Relaxed point defects in LuVO4 (I41/amd)

Each is one defect in a periodic cell, named by the atoms that it adds and removes. Nearby atoms may have rearranged, and its site needn't be the most stable one. Unless it was free, the lattice is the bulk crystal's, which may come from another functional.

One O vacancy (Lu12O47V12, charge +2), loosely relaxed in r2SCAN:
71
Lattice="7.0156 -7.0156 0 3.5078 -3.5078 9.3226 -3.5078 -10.5234 3.1075" pbc="T T T"
V 3.543 -5.314 0.79
Lu -0.033 -1.936 0.792
O 0.033 -4.033 1.198
O 3.498 -10.98 1.835
O 3.471 -6.614 1.9
O 3.558 -3.984 1.869
Lu 3.484 -8.793 2.338
V 0.024 -5.321 2.342
O -1.362 -8.849 2.827
O 1.277 -8.794 2.818
O 5.7 -8.762 2.757
O 1.277 -1.734 2.754
O -1.334 -12.286 3.444
O 1.302 -12.276 3.425
O 5.707 -12.331 3.394
O 1.321 -5.31 3.465
Lu 3.51 -12.272 3.781
V -0.038 -8.805 3.922
V 6.998 -8.789 3.881
Lu 3.493 -5.311 3.901
O 3.488 -14.573 4.308
O 3.522 -10.11 4.309
O 3.519 -7.481 4.382
O 7.014 -10.131 4.931
O 0.011 -10.123 4.999
O -0.035 -7.485 5.006
O 6.999 -7.528 5.043
Lu -0.038 -12.315 5.434
Lu 7.059 -12.304 5.449
V 3.525 -8.82 5.441
O 2.204 -12.248 5.831
O 4.815 -12.246 5.818
O 4.824 -5.216 5.93
V 3.503 -15.023 5.961
O 2.214 -5.216 5.967
O 4.819 -15.946 6.403
O 2.203 -15.96 6.45
O 2.218 -8.86 6.547
O 4.835 -8.862 6.548
V 3.513 -12.26 6.902
Lu 7.028 -8.855 7.016
Lu 0.036 -8.82 6.976
V 3.524 -5.219 7.063
O 0.02 -13.631 7.411
O 6.996 -13.642 7.444
O 0.023 -11.009 7.443
O 6.981 -11.027 7.441
O 3.51 -13.923 7.533
O 3.521 -6.604 8.067
O 3.507 -11.116 8.151
O 3.515 -3.97 8.29
V 0.022 -12.331 8.52
V 6.985 -12.337 8.549
Lu 3.544 -8.837 8.535
Lu 3.503 -15.972 8.702
O 5.705 -15.812 8.932
O 8.382 -8.892 9.029
O 1.336 -8.796 8.992
O 5.737 -8.814 9.01
O 5.725 -19.337 9.628
O 1.346 -12.359 9.617
O 5.649 -12.367 9.625
O 8.302 -12.318 9.647
V 7.014 -15.79 10.046
Lu 3.504 -12.301 10.222
O 3.509 -14.529 10.496
O 3.518 -17.16 10.631
O 3.528 -10.143 10.575
O 7.003 -17.098 11.159
Lu 7.009 -19.249 11.565
V 3.491 -15.798 11.678

One O vacancy (Lu12O47V12, charge +1, atomic moments summing to 0.9 μB), loosely relaxed in r2SCAN:
71
Lattice="7.0156 -7.0156 0 3.5078 -3.5078 9.3226 -3.5078 -10.5234 3.1075" pbc="T T T"
V 3.534 -5.316 0.795
Lu -0.022 -1.949 0.798
O 0.042 -4.048 1.192
O 3.514 -10.979 1.836
O 3.482 -6.617 1.903
O 3.529 -3.978 1.861
Lu 3.485 -8.799 2.337
V 0.036 -5.336 2.336
O -1.353 -8.854 2.808
O 1.284 -8.811 2.796
O 5.703 -8.773 2.753
O 1.284 -1.736 2.756
O -1.334 -12.296 3.44
O 1.301 -12.284 3.402
O 5.714 -12.332 3.377
O 1.331 -5.316 3.459
Lu 3.51 -12.32 3.784
V -0.031 -8.811 3.9
V 7.002 -8.79 3.879
Lu 3.527 -5.304 3.918
O 3.479 -14.545 4.255
O 3.519 -10.121 4.306
O 3.519 -7.487 4.38
O 7.019 -10.136 4.925
O 0.005 -10.127 4.984
O -0.008 -7.485 4.98
O 6.995 -7.534 5.039
Lu -0.021 -12.314 5.431
Lu 7.055 -12.312 5.438
V 3.519 -8.832 5.434
O 2.191 -12.265 5.811
O 4.839 -12.257 5.799
V 3.507 -14.916 5.982
O 2.208 -5.212 5.974
O 4.818 -5.228 5.978
O 2.173 -15.851 6.538
O 4.849 -15.851 6.455
O 2.209 -8.872 6.532
O 4.828 -8.876 6.548
V 3.52 -12.3 6.878
Lu 7.021 -8.852 7.015
Lu 0.001 -8.816 6.967
V 3.507 -5.222 7.085
O -0.002 -13.623 7.421
O 7.015 -13.639 7.44
O 0.019 -11.005 7.447
O 6.985 -11.025 7.438
O 3.523 -13.885 7.679
O 3.503 -6.617 8.077
O 3.506 -11.14 8.162
O 3.506 -3.972 8.313
V 0.008 -12.324 8.531
V 6.998 -12.335 8.545
Lu 3.536 -8.883 8.525
Lu 3.494 -15.951 8.652
O 5.702 -15.808 8.954
O 8.364 -8.889 9.024
O 1.338 -8.789 8.974
O 5.727 -8.831 9.014
O 5.709 -19.331 9.636
O 1.326 -12.36 9.63
O 5.673 -12.365 9.631
O 8.316 -12.314 9.643
V 7.024 -15.782 10.04
Lu 3.503 -12.32 10.16
O 3.506 -14.534 10.497
O 3.507 -17.169 10.615
O 3.531 -10.164 10.577
O 7.014 -17.104 11.127
Lu 7.006 -19.233 11.606
V 3.485 -15.81 11.662

One Lu vacancy (Lu11O48V12, charge -3), relaxed in r2SCAN:
71
Lattice="7.0156 -7.0156 0 3.5078 -3.5078 9.3226 -3.5078 -10.5234 3.1075" pbc="T T T"
V 3.511 -5.275 0.782
Lu -0.007 -1.779 0.774
O 0 -3.947 1.217
O 3.513 -10.861 1.69
O 3.532 -6.597 1.861
O 3.509 -3.96 1.878
V 0.026 -5.268 2.341
Lu 3.514 -8.821 2.367
O -1.31 -8.788 2.79
O 1.318 -8.757 2.791
O 5.718 -8.775 2.783
O 1.34 -1.776 2.802
O -1.362 -12.286 3.418
O 1.231 -12.287 3.43
O 5.794 -12.276 3.437
O 1.374 -5.264 3.415
V 0.004 -8.77 3.884
V 7.033 -8.771 3.88
Lu 3.535 -5.255 3.888
O 3.51 -14.562 4.333
O 3.518 -10.002 4.338
O 3.524 -7.409 4.349
O 3.511 -17.157 4.355
O -0.011 -10.086 4.977
O 7.025 -10.075 4.988
O 0.016 -7.457 4.98
O 7.02 -7.445 4.96
V 3.515 -15.809 5.429
Lu 0.058 -12.279 5.401
Lu 6.976 -12.276 5.403
V 3.514 -8.752 5.431
O 2.184 -5.253 5.902
O 4.827 -5.247 5.912
O 2.101 -12.295 6.07
O 4.935 -12.269 6.089
O 4.846 -15.777 6.53
O 2.179 -8.775 6.528
O 2.196 -15.778 6.555
O 4.833 -8.771 6.557
V 3.511 -12.277 6.982
Lu 0.003 -8.766 7.024
Lu 7.002 -8.755 6.991
V 3.498 -5.249 6.993
O -0.041 -13.606 7.466
O 7.069 -13.586 7.457
O -0.037 -10.963 7.455
O 7.066 -10.938 7.467
O 3.517 -13.589 8.123
O 3.492 -10.961 8.117
O 3.49 -6.578 8.076
O 3.493 -3.933 8.08
Lu 3.537 -15.755 8.545
V -0.01 -12.281 8.547
V 7.022 -12.264 8.545
Lu 3.479 -8.796 8.547
O 5.703 -15.778 8.971
O 1.315 -8.778 8.972
O 5.694 -8.778 9.023
O 8.322 -8.776 8.996
O 5.677 -19.329 9.623
O 1.309 -12.323 9.638
O 5.7 -12.225 9.632
O 8.342 -12.231 9.631
V 7.016 -15.787 10.111
Lu 3.506 -12.279 10.067
O 3.511 -17.11 10.534
O 3.519 -14.455 10.562
O 3.502 -10.107 10.562
O 7.007 -17.202 11.015
Lu 7.017 -19.248 11.689
V 3.49 -15.79 11.659

One Lu vacancy (Lu11O48V12, charge -2, atomic moments summing to 0.8 μB), relaxed in r2SCAN:
71
Lattice="7.0156 -7.0156 0 3.5078 -3.5078 9.3226 -3.5078 -10.5234 3.1075" pbc="T T T"
V 3.512 -5.272 0.78
Lu -0.008 -1.78 0.777
O -0.009 -3.95 1.216
O 3.523 -10.867 1.71
O 3.531 -6.592 1.864
O 3.509 -3.958 1.876
V 0.019 -5.27 2.34
Lu 3.514 -8.789 2.378
O -1.309 -8.789 2.789
O 1.317 -8.757 2.789
O 5.715 -8.774 2.785
O 1.334 -1.776 2.799
O -1.359 -12.285 3.415
O 1.236 -12.283 3.436
O 5.79 -12.281 3.446
O 1.37 -5.263 3.412
V 0.004 -8.771 3.885
V 7.029 -8.772 3.882
Lu 3.536 -5.255 3.885
O 3.515 -14.555 4.329
O 3.516 -10.003 4.332
O 3.511 -17.152 4.356
O 3.521 -7.411 4.352
O -0.012 -10.085 4.979
O 7.029 -10.075 4.99
O 0.019 -7.459 4.982
O 7.02 -7.447 4.963
V 3.516 -15.804 5.43
Lu 0.02 -12.281 5.388
Lu 7.013 -12.277 5.391
V 3.512 -8.756 5.432
O 2.192 -5.247 5.897
O 4.83 -5.242 5.914
O 2.107 -12.301 6.045
O 4.927 -12.258 6.061
O 4.844 -15.772 6.536
O 2.181 -8.782 6.535
O 2.198 -15.771 6.556
O 4.83 -8.777 6.56
V 3.511 -12.277 6.992
Lu 0.004 -8.768 7
Lu 7.001 -8.754 6.991
V 3.501 -5.251 6.994
O -0.021 -13.595 7.459
O 7.05 -13.589 7.454
O -0.017 -10.96 7.453
O 7.049 -10.948 7.459
O 3.519 -13.588 8.111
O 3.487 -10.964 8.106
O 3.487 -6.578 8.076
O 3.489 -3.937 8.086
Lu 3.524 -15.77 8.545
V -0.004 -12.276 8.547
V 7.016 -12.27 8.545
Lu 3.494 -8.781 8.548
O 5.706 -15.775 8.983
O 1.313 -8.781 8.984
O 5.696 -8.779 9.02
O 8.324 -8.781 8.994
O 5.687 -19.316 9.628
O 1.312 -12.306 9.642
O 5.695 -12.244 9.632
O 8.331 -12.249 9.638
V 7.016 -15.785 10.102
Lu 3.506 -12.281 10.093
O 3.519 -17.108 10.534
O 3.527 -14.458 10.557
O 3.497 -10.105 10.557
O 7 -17.198 11.034
Lu 7.017 -19.278 11.701
V 3.495 -15.79 11.659

One V vacancy (Lu12O48V11, charge -5), relaxed in r2SCAN:
71
Lattice="7.0156 -7.0156 0 3.5078 -3.5078 9.3226 -3.5078 -10.5234 3.1075" pbc="T T T"
V 3.478 -5.278 0.785
Lu 0.015 -1.688 0.762
O -0.008 -3.975 1.227
O 3.384 -6.625 1.829
O 3.397 -3.936 1.834
O 3.476 -10.943 1.862
Lu 3.517 -8.789 2.339
V -0.007 -5.279 2.324
O 5.675 -8.906 2.815
O 1.338 -8.75 2.781
O -1.277 -8.729 2.791
O 1.34 -1.867 2.832
Lu 3.506 -15.788 3.114
O -1.305 -12.289 3.45
O 1.299 -12.28 3.448
O 5.707 -12.27 3.433
O 1.302 -5.255 3.411
Lu 3.49 -12.352 3.871
V 0.031 -8.764 3.894
V 7.011 -8.797 3.874
Lu 3.583 -5.242 3.895
O 3.501 -7.46 4.333
O 3.495 -17.325 4.427
O 3.514 -14.253 4.43
O 3.508 -10.072 4.358
O 0.114 -10.108 4.937
O 6.993 -10.105 4.987
O 6.974 -7.489 4.977
O 0.139 -7.426 4.951
Lu 0.007 -12.282 5.437
Lu 7.036 -12.283 5.429
V 3.525 -8.761 5.443
O 2.184 -12.164 5.932
O 4.872 -12.157 5.939
O 2.176 -5.233 5.906
O 4.852 -5.237 5.936
O 1.977 -15.8 6.444
O 5.05 -15.77 6.445
O 2.22 -8.759 6.54
O 4.846 -8.765 6.538
V 3.524 -12.244 6.982
Lu -0.065 -8.785 7.006
Lu 7.044 -8.734 6.992
V 3.527 -5.231 6.989
O 0.007 -13.576 7.427
O 7.036 -13.57 7.442
O 0.013 -10.972 7.426
O 7.024 -10.941 7.466
Lu 3.513 -15.78 7.759
O 3.525 -3.911 8.048
O 3.537 -13.548 8.093
O 3.539 -10.928 8.082
O 3.51 -6.584 8.072
V 7.007 -12.268 8.545
Lu 3.481 -8.741 8.545
V 0.001 -12.274 8.553
O 5.664 -15.799 9.044
O 1.324 -8.772 9.019
O 5.67 -8.8 9.007
O 8.289 -8.806 8.996
O 5.626 -19.295 9.515
O 1.379 -12.262 9.535
O 5.679 -12.284 9.622
O 8.308 -12.294 9.649
V 6.985 -15.802 10.102
Lu 3.471 -12.309 10.097
O 3.509 -10.109 10.552
O 3.498 -17.167 10.667
O 3.512 -14.398 10.68
O 6.996 -17.129 11.152
V 3.504 -15.787 11.645

One V vacancy (Lu12O48V11, charge -4, atomic moments summing to 0.9 μB), loosely relaxed in r2SCAN:
71
Lattice="7.0156 -7.0156 0 3.5078 -3.5078 9.3226 -3.5078 -10.5234 3.1075" pbc="T T T"
V 3.473 -5.279 0.78
Lu 0.014 -1.692 0.775
O -0.011 -3.963 1.222
O 3.394 -6.624 1.829
O 3.417 -3.946 1.847
O 3.465 -10.962 1.861
Lu 3.519 -8.794 2.332
V -0.004 -5.268 2.326
O 5.676 -8.891 2.823
O -1.273 -8.76 2.779
O 1.342 -8.76 2.783
O 1.329 -1.842 2.814
Lu 3.506 -15.804 3.015
O 5.708 -12.251 3.431
O 1.308 -5.254 3.415
O -1.305 -12.263 3.451
O 1.307 -12.3 3.454
Lu 3.5 -12.337 3.889
V 0.031 -8.767 3.886
V 7.013 -8.796 3.88
Lu 3.574 -5.249 3.88
O 3.486 -7.462 4.337
O 3.399 -17.282 4.41
O 3.649 -14.301 4.405
O 3.505 -10.08 4.354
O 0.117 -7.428 4.942
O 0.081 -10.095 4.958
O 7.002 -10.105 4.986
O 6.999 -7.489 4.985
Lu 0.006 -12.284 5.437
Lu 7.042 -12.283 5.434
V 3.513 -8.765 5.44
O 2.196 -12.194 5.917
O 4.87 -12.171 5.94
O 2.192 -5.224 5.904
O 4.855 -5.22 5.919
O 2.014 -15.889 6.462
O 4.997 -15.64 6.47
O 2.206 -8.756 6.544
O 4.837 -8.762 6.528
V 3.525 -12.239 6.989
Lu -0.056 -8.779 6.99
Lu 7.041 -8.738 6.993
V 3.538 -5.223 6.989
O 0.026 -13.58 7.424
O 7.054 -13.577 7.439
O -0.014 -10.968 7.422
O 7.031 -10.946 7.469
Lu 3.49 -15.777 7.858
O 3.516 -13.542 8.1
O 3.533 -10.921 8.082
O 3.52 -6.574 8.069
O 3.546 -3.911 8.065
V 7.015 -12.276 8.545
Lu 3.476 -8.734 8.547
V 0 -12.274 8.552
O 5.667 -15.825 9.015
O 1.31 -8.786 9.023
O 5.663 -8.798 9.007
O 8.285 -8.785 8.993
O 5.637 -19.313 9.53
O 1.372 -12.244 9.54
O 5.684 -12.292 9.619
O 8.314 -12.309 9.652
V 6.973 -15.818 10.101
Lu 3.476 -12.305 10.097
O 3.503 -10.102 10.563
O 3.482 -17.161 10.662
O 3.536 -14.41 10.665
O 6.972 -17.129 11.18
V 3.509 -15.787 11.646

One interstitial Lu atom (Lu13O48V12, charge +2, atomic moments summing to 0.9 μB), loosely relaxed in r2SCAN:
73
Lattice="7.0156 -7.0156 0 3.5078 -3.5078 9.3226 -3.5078 -10.5234 3.1075" pbc="T T T"
Lu -0.169 -1.653 0.679
V 3.574 -5.31 0.788
O -0.027 -3.912 1.328
O 3.481 -10.962 1.872
O 3.565 -6.606 1.886
O 3.604 -3.953 1.888
Lu 3.446 -8.802 2.306
V -0.212 -5.482 2.305
Lu 1.629 -3.448 2.586
O 1.277 -8.728 2.743
O 5.64 -8.625 2.729
O -1.341 -8.675 2.777
O 1.266 -1.329 2.846
O 1.329 -5.389 3.347
O 1.271 -12.132 3.421
O 5.626 -12.317 3.529
O -1.35 -12.488 3.675
Lu 3.487 -12.301 3.865
V -0.014 -8.665 3.855
V 6.901 -8.543 3.872
Lu 3.607 -5.429 3.953
O 3.498 -17.054 4.285
O 3.473 -14.46 4.347
O 3.482 -10.131 4.347
O 3.519 -7.535 4.351
O 7.201 -10.097 4.536
O -0.006 -9.949 4.997
O 0.021 -7.371 4.954
O 6.813 -7.435 5.157
V 3.519 -15.774 5.43
Lu 7.022 -12.237 5.397
Lu 0.252 -11.976 5.446
V 3.504 -8.841 5.459
O 2.271 -12.345 5.855
O 2.203 -5.276 5.852
O 4.812 -5.277 5.905
O 4.88 -12.281 5.95
O 4.832 -15.78 6.521
O 2.185 -8.786 6.542
O 2.226 -15.821 6.565
O 4.819 -8.845 6.566
V 3.558 -12.313 7.002
Lu -0.01 -8.697 7.005
V 3.48 -5.269 6.983
Lu 6.983 -8.719 7.069
O -0.254 -13.563 7.304
O 6.997 -10.912 7.338
O 6.999 -13.54 7.425
O 0.103 -10.925 7.476
O 3.465 -10.971 8.022
O 3.52 -13.608 8.134
O 3.483 -6.563 8.102
O 3.456 -3.938 8.064
V -0.073 -12.287 8.506
V 6.937 -12.212 8.485
Lu 3.478 -8.781 8.54
Lu 3.502 -15.754 8.592
O 5.674 -15.768 8.996
O 8.339 -8.822 8.966
O 1.294 -8.705 9.003
O 5.707 -8.755 9.106
O 5.632 -19.208 9.578
O 1.235 -12.42 9.587
O 5.63 -12.241 9.583
O 8.232 -12.234 9.603
V 6.991 -15.772 10.09
Lu 3.447 -12.315 10.07
O 3.403 -10.155 10.378
O 3.526 -17.093 10.677
O 3.285 -14.492 10.656
O 7.001 -17.098 11.177
Lu 7.019 -19.272 11.633
V 3.392 -15.794 11.753

One interstitial V atom (Lu12O48V13, charge +5), loosely relaxed in r2SCAN:
73
Lattice="7.0156 -7.0156 0 3.5078 -3.5078 9.3226 -3.5078 -10.5234 3.1075" pbc="T T T"
Lu -0.286 -1.994 0.597
V 3.473 -5.291 0.783
O 0.072 -4.009 1.186
O 3.393 -10.964 1.842
O 3.563 -6.583 1.89
O 3.433 -3.96 1.884
Lu 3.523 -8.767 2.321
V -0.01 -5.316 2.303
O 1.266 -8.701 2.681
O 5.806 -8.79 2.768
O -1.459 -9.078 3.293
O 5.712 -12.256 3.413
O 1.311 -5.321 3.383
O 1.216 -12.27 3.462
O -1.498 -11.837 3.502
Lu 3.542 -12.222 3.822
V 0.145 -8.729 3.911
V 7.057 -8.674 3.907
Lu 3.457 -5.311 3.894
O 3.383 -14.464 4.332
O 3.503 -10.07 4.28
O 3.544 -7.475 4.335
O 3.472 -17.199 4.36
V -1.755 -10.513 4.691
O 7.167 -10.015 4.899
O 0.031 -10.184 5.014
O 0.141 -7.45 4.958
O 6.902 -7.408 5.004
V 3.371 -15.719 5.42
Lu 7.066 -12.227 5.38
V 3.534 -8.792 5.425
Lu 0.303 -12.486 5.646
O 2.36 -12.319 5.809
O 2.203 -5.282 5.827
O 4.926 -12.287 5.859
O -2.011 -11.796 5.916
O 4.828 -5.229 5.95
O 4.952 -16.067 6.083
O 2.195 -8.825 6.505
O 4.844 -8.822 6.518
O 2.225 -15.676 6.624
V 3.64 -12.315 6.951
Lu 6.998 -8.789 7.041
V 3.467 -5.267 6.964
Lu 0.099 -8.756 7.112
O 6.988 -13.597 7.398
O 7.042 -10.965 7.376
O 0.065 -13.627 7.522
O 0.186 -11.01 7.485
O 3.603 -13.657 8.024
O 3.449 -6.627 8.03
O 3.519 -11.015 8.052
O 3.374 -3.987 8.107
V 6.954 -12.274 8.475
Lu 3.504 -8.834 8.514
V 0.06 -12.29 8.611
Lu 3.464 -15.765 8.672
O 5.68 -15.857 8.917
O 5.685 -8.849 9.005
O 8.308 -8.77 9.016
O 1.296 -8.731 9.04
O 5.697 -19.219 9.614
O 5.65 -12.248 9.555
O 8.198 -12.298 9.673
O 1.313 -12.344 9.795
Lu 3.532 -12.267 9.952
V 6.957 -15.796 10.091
O 3.572 -14.451 10.602
O 3.411 -10.168 10.574
O 3.392 -17.06 10.674
O 6.992 -17.093 11.213
Lu 6.913 -19.283 11.576
V 3.442 -15.725 11.697

One interstitial V atom (Lu12O48V13, charge +4, atomic moments summing to 0.9 μB), loosely relaxed in r2SCAN:
73
Lattice="7.0156 -7.0156 0 3.5078 -3.5078 9.3226 -3.5078 -10.5234 3.1075" pbc="T T T"
Lu -0.199 -1.953 0.616
V 3.481 -5.299 0.775
O 0.066 -4.005 1.193
O 3.408 -10.974 1.841
O 3.575 -6.595 1.878
O 3.443 -3.979 1.881
Lu 3.528 -8.78 2.305
V -0.013 -5.316 2.302
O 1.276 -8.705 2.674
O 5.781 -8.799 2.78
O -1.462 -9.086 3.316
O 1.257 -12.307 3.446
O 5.705 -12.254 3.409
O 1.306 -5.322 3.385
O -1.422 -11.927 3.561
Lu 3.525 -12.234 3.826
V 0.158 -8.739 3.915
V 7.038 -8.672 3.911
Lu 3.457 -5.303 3.892
O 3.388 -17.179 4.337
O 3.376 -14.465 4.329
O 3.484 -10.077 4.287
O 3.545 -7.476 4.33
V -1.78 -10.408 4.78
O 7.166 -10.018 4.901
O 0.112 -10.147 5.014
O 0.144 -7.443 4.957
O 6.897 -7.405 5.017
V 3.349 -15.73 5.41
Lu 7.05 -12.228 5.384
V 3.537 -8.792 5.422
Lu 0.236 -12.459 5.572
O 2.315 -12.338 5.835
O 4.894 -12.286 5.841
O 2.188 -5.295 5.841
O -2.059 -11.805 5.919
O 4.805 -5.226 5.912
O 4.951 -16.05 6.117
O 2.215 -8.797 6.522
O 4.852 -8.832 6.508
O 2.211 -15.691 6.626
V 3.614 -12.321 6.948
Lu 7.007 -8.764 7.035
V 3.469 -5.277 6.961
Lu 0.103 -8.752 7.089
O 6.968 -13.589 7.396
O 7.049 -10.957 7.381
O 0.033 -13.614 7.487
O 0.169 -10.997 7.478
O 3.613 -13.656 8.033
O 3.523 -11.017 8.048
O 3.486 -6.623 8.041
O 3.407 -3.987 8.088
V 6.981 -12.269 8.479
Lu 3.505 -8.829 8.515
V 0.061 -12.288 8.588
Lu 3.456 -15.765 8.702
O 5.681 -15.856 8.921
O 5.683 -8.862 9.007
O 8.306 -8.759 8.995
O 1.299 -8.733 9.028
O 5.707 -19.224 9.61
O 8.247 -12.322 9.647
O 5.684 -12.236 9.576
O 1.324 -12.348 9.769
Lu 3.55 -12.28 9.955
V 6.964 -15.804 10.087
O 3.549 -14.443 10.613
O 3.407 -10.168 10.57
O 3.346 -17.053 10.682
O 7.013 -17.106 11.2
Lu 6.928 -19.3 11.58
V 3.432 -15.719 11.729

O in place of one Lu atom (Lu11O49V12, charge +1, atomic moments summing to 1.7 μB), loosely relaxed in r2SCAN:
72
Lattice="7.0156 -7.0156 0 3.5078 -3.5078 9.3226 -3.5078 -10.5234 3.1075" pbc="T T T"
V 3.502 -5.231 0.787
Lu -0.052 -1.787 0.761
O -0.037 -3.936 1.222
O 3.389 -10.896 1.781
O 3.516 -6.545 1.88
O 3.504 -3.896 1.872
V -0.003 -5.258 2.343
Lu 3.481 -8.719 2.358
O 1.211 -1.759 2.744
O -1.31 -8.807 2.792
O 1.295 -8.786 2.77
O 5.638 -8.749 2.832
O -1.26 -12.269 3.344
O 5.771 -12.306 3.443
O 1.355 -5.238 3.414
O 1.356 -12.374 3.722
V -0.001 -8.804 3.888
V 6.947 -8.772 3.907
Lu 3.522 -5.257 3.888
O 3.492 -17.141 4.338
O 3.535 -14.539 4.332
O 2.552 -12.178 4.338
O 3.526 -10.018 4.308
O 3.485 -7.422 4.364
O 0.011 -10.153 4.954
O 6.997 -10.084 4.989
O 0.024 -7.505 4.997
O 6.997 -7.465 5.016
V 3.518 -15.805 5.421
Lu 7.075 -12.302 5.373
V 3.508 -8.764 5.44
Lu -0.21 -12.285 5.569
O 2.184 -12.208 5.701
O 2.236 -5.243 5.878
O 4.879 -5.244 5.928
O 4.983 -12.282 6.126
O 4.841 -15.808 6.538
O 2.201 -15.749 6.542
O 2.188 -8.837 6.541
O 4.827 -8.766 6.55
V 3.603 -12.277 6.993
Lu 0.009 -8.766 6.984
Lu 6.993 -8.815 7.007
V 3.534 -5.259 6.986
O 0.033 -13.566 7.467
O 7.084 -13.613 7.462
O 0.004 -10.971 7.466
O 7.1 -10.973 7.455
O 3.501 -10.965 8.048
O 3.479 -13.578 8.073
O 3.502 -6.576 8.08
O 3.512 -3.953 8.09
Lu 3.514 -15.802 8.46
V 7.027 -12.288 8.538
V 0.007 -12.269 8.597
Lu 3.516 -8.748 8.568
O 5.697 -15.787 8.999
O 1.306 -8.785 9.015
O 5.706 -8.759 9.004
O 8.315 -8.743 9.009
O 5.68 -12.276 9.608
O 5.697 -19.285 9.666
O 1.322 -12.258 9.674
O 8.302 -12.286 9.684
V 7.008 -15.783 10.085
Lu 3.507 -12.204 10.125
O 3.503 -10.078 10.522
O 3.569 -17.074 10.595
O 3.573 -14.472 10.579
O 6.904 -17.166 11.112
V 3.578 -15.765 11.633
Lu 7.013 -19.331 11.721

O in place of one Lu atom (Lu11O49V12, charge -1), loosely relaxed in r2SCAN:
72
Lattice="7.0156 -7.0156 0 3.5078 -3.5078 9.3226 -3.5078 -10.5234 3.1075" pbc="T T T"
V 3.516 -5.294 0.789
Lu -0.05 -1.785 0.789
O -0.036 -3.963 1.257
O 3.488 -10.897 1.762
O 3.531 -6.611 1.885
O 3.49 -3.991 1.895
Lu 3.498 -8.817 2.261
V 0.004 -5.288 2.384
O -1.293 -8.793 2.789
O 1.351 -8.82 2.832
O 5.651 -8.801 2.832
O 1.29 -1.813 2.801
O 1.118 -12.527 3.405
O -1.421 -12.26 3.419
O 1.37 -5.272 3.434
O 5.794 -12.312 3.505
V 0.009 -8.796 3.901
V 6.99 -8.795 3.899
Lu 3.54 -5.269 3.896
O 3.498 -17.163 4.358
O 3.485 -14.554 4.36
O 2.763 -11.357 4.396
O 3.514 -7.502 4.379
O 3.685 -10.225 4.493
O -0.032 -10.118 4.978
O 6.979 -10.087 5.017
O 0.038 -7.49 5.003
O 7.014 -7.463 4.961
V 3.5 -15.822 5.434
Lu -0.072 -12.314 5.366
Lu 7.065 -12.302 5.406
V 3.521 -8.75 5.524
O 2.273 -11.776 5.706
O 2.219 -5.251 5.879
O 4.829 -5.257 5.922
O 5 -12.272 6.186
O 4.829 -15.78 6.545
O 2.185 -8.806 6.533
O 2.185 -15.809 6.562
O 4.817 -8.698 6.612
V 3.571 -12.22 6.985
Lu -0.049 -8.78 7.043
Lu 7.044 -8.77 7.003
V 3.507 -5.254 7.008
O 0.108 -13.581 7.388
O 7.094 -13.599 7.443
O 0.035 -10.985 7.426
O 7.071 -10.955 7.461
O 3.374 -13.566 8.003
O 3.556 -10.949 8.115
O 3.461 -6.586 8.093
O 3.483 -3.933 8.078
Lu 3.523 -15.781 8.529
V 0.025 -12.293 8.533
V 7.009 -12.282 8.525
Lu 3.476 -8.76 8.656
O 5.688 -15.78 8.978
O 1.297 -8.777 8.98
O 5.694 -8.805 9.044
O 8.317 -8.785 8.983
O 5.695 -19.366 9.581
O 1.334 -12.309 9.626
O 5.673 -12.267 9.606
O 8.305 -12.245 9.645
V 6.999 -15.796 10.126
Lu 3.497 -12.299 10.125
O 3.394 -17.13 10.494
O 3.548 -14.482 10.537
O 3.494 -10.12 10.589
O 6.991 -17.22 11.005
V 3.407 -15.833 11.625
Lu 7.017 -19.253 11.705

O in place of one Lu atom (Lu11O49V12, charge -3), loosely relaxed in r2SCAN:
72
Lattice="7.0156 -7.0156 0 3.5078 -3.5078 9.3226 -3.5078 -10.5234 3.1075" pbc="T T T"
V 3.494 -5.267 0.766
Lu -0.063 -1.797 0.755
O -0.046 -3.963 1.198
O 3.527 -10.866 1.683
O 3.534 -6.583 1.848
O 3.472 -3.95 1.858
Lu 3.482 -8.807 2.318
V -0.001 -5.275 2.333
O -1.321 -8.799 2.761
O 1.298 -8.758 2.764
O 5.665 -8.776 2.786
O 1.258 -1.808 2.763
O -1.421 -12.292 3.376
O 1.159 -12.276 3.443
O 1.382 -5.259 3.36
O 5.807 -12.283 3.481
V -0.012 -8.77 3.863
V 6.976 -8.78 3.874
Lu 3.55 -5.221 3.861
O 3.563 -14.619 4.286
O 3.537 -9.93 4.279
O 3.494 -17.197 4.358
O 3.499 -7.353 4.353
O 7 -7.446 4.938
O -0.033 -10.083 4.955
O 6.998 -10.076 4.991
O 0.012 -7.458 4.961
O 3.009 -12.262 5.327
V 3.525 -15.837 5.409
Lu -0.103 -12.273 5.362
Lu 7.085 -12.28 5.38
V 3.511 -8.715 5.403
O 2.233 -5.232 5.849
O 4.855 -5.219 5.907
O 1.856 -12.4 6.25
O 5.24 -12.266 6.446
O 2.201 -15.758 6.531
O 4.852 -15.793 6.516
O 2.175 -8.794 6.5
O 4.828 -8.755 6.536
V 3.65 -12.28 6.995
Lu 0.01 -8.762 7.007
Lu 6.992 -8.756 6.988
V 3.518 -5.242 6.974
O -0.13 -10.949 7.439
O -0.145 -13.587 7.455
O 7.234 -13.604 7.463
O 7.219 -10.91 7.482
O 3.476 -6.578 8.047
O 3.531 -13.603 8.112
O 3.482 -10.952 8.089
O 3.476 -3.934 8.064
Lu 3.549 -15.763 8.525
V -0.05 -12.263 8.529
V 7.026 -12.262 8.505
Lu 3.464 -8.789 8.523
O 5.702 -15.749 8.959
O 1.311 -8.815 8.957
O 5.68 -8.79 8.998
O 8.318 -8.742 9.002
O 5.663 -19.306 9.638
O 1.294 -12.315 9.592
O 5.684 -12.225 9.586
O 8.303 -12.23 9.651
V 7.014 -15.786 10.099
Lu 3.489 -12.283 10.057
O 3.51 -17.108 10.513
O 3.505 -14.452 10.551
O 3.473 -10.115 10.558
O 6.988 -17.196 11.01
V 3.452 -15.789 11.638
Lu 7.005 -19.25 11.659
